Relaxed surfaces of STe3 (P3121)

Miller indices refer to the conventional cell with roughly a = 4.4 Å, c = 22.1 Å. A slab's termination, or an adsorbate's site, needn't be the most stable one. Unless it was free, the lattice is the bulk crystal's, which may come from another functional.

A (11-21) slab (15 S and 45 Te atoms), relaxed in r2SCAN+rVV10 with the first 23 atoms held:
60
Lattice="7.6721 0 0 3.836 22.2885 0 0 0 25.7772" pbc="T T F"
Te 8.685 8.686 10.75
Te 6.655 10.652 10.997
Te 3.836 18.053 11.281
S 8.387 14.313 11.538
Te 6.613 16.035 11.563
Te 7.718 1.148 11.84
S 7.672 6.834 12.036
Te 8.731 19.977 11.957
S 6.957 21.669 12.272
Te 4.854 3.076 12.466
Te 2.823 5.052 12.613
Te 4.849 8.466 12.954
Te 7.626 12.446 12.968
Te 2.819 10.432 13.2
Te 7.672 17.833 13.485
S 4.551 14.093 13.741
Te 2.777 15.815 13.767
Te 3.882 0.928 14.044
S 3.836 6.614 14.24
Te 4.895 19.757 14.161
S 10.793 21.449 14.476
Te 1.017 2.856 14.67
Te 6.659 4.832 14.817
S 8.475 14.627 6.999
Te 6.865 16.378 7.153
Te 8.752 20.345 7.593
S 7.105 22.071 7.861
Te 4.954 3.405 8.168
Te 3.093 5.456 8.238
Te 7.66 12.731 8.404
Te 4.936 8.977 8.725
Te 2.417 11.258 8.709
Te 7.739 18.202 9.115
S 4.637 14.536 9.319
Te 2.892 16.292 9.293
Te 3.941 1.302 9.696
Te 4.881 20.163 9.743
S 3.941 7.071 9.856
S 10.838 21.896 10.041
Te 1.03 3.249 10.271
Te 6.697 5.245 10.39
Te 3.733 12.719 10.673
Te 8.58 8.259 15.166
Te 3.831 12.231 15.187
Te 6.374 10.366 15.392
Te 3.855 17.623 15.627
Te 6.63 15.623 16.037
Te 7.699 0.713 16.203
S 8.406 13.879 16.16
Te 8.673 19.544 16.439
S 7.569 6.411 16.481
S 6.854 21.202 16.715
Te 4.78 2.612 16.872
Te 2.743 4.502 17.095
Te 2.334 9.4 17.303
Te 4.6 7.877 17.413
Te 7.411 12.058 17.372
Te 7.633 17.431 17.859
Te 3.764 0.501 18.372
S 3.827 5.997 18.705
